Relaxed crystal structures

MnGeO4 (Pmn21), relaxed in r2SCAN:
{"group": "Pmn2_1", "cell": {"a": 2.87, "b": 26.401, "c": 4.408}, "sites": [["Mn", "2a", 0, 0.0413, 0.0003], ["Mn", "2a", 0, 0.2065, 0.0006], ["Mn", "2a", 0, 0.876, 0.0001], ["Ge", "2a", 0, 0.3741, 0.0021], ["Ge", "2a", 0, 0.542, 0.0019], ["Ge", "2a", 0, 0.7098, 0.0023], ["O", "2a", 0, 0.0914, 0.693], ["O", "2a", 0, 0.1564, 0.306], ["O", "2a", 0, 0.2578, 0.6959], ["O", "2a", 0, 0.3228, 0.3084], ["O", "2a", 0, 0.4256, 0.6971], ["O", "2a", 0, 0.4904, 0.307], ["O", "2a", 0, 0.5935, 0.6971], ["O", "2a", 0, 0.6583, 0.3078], ["O", "2a", 0, 0.7607, 0.6942], ["O", "2a", 0, 0.8257, 0.3052], ["O", "2a", 0, 0.9261, 0.6929], ["O", "2a", 0, 0.9913, 0.3076]]}
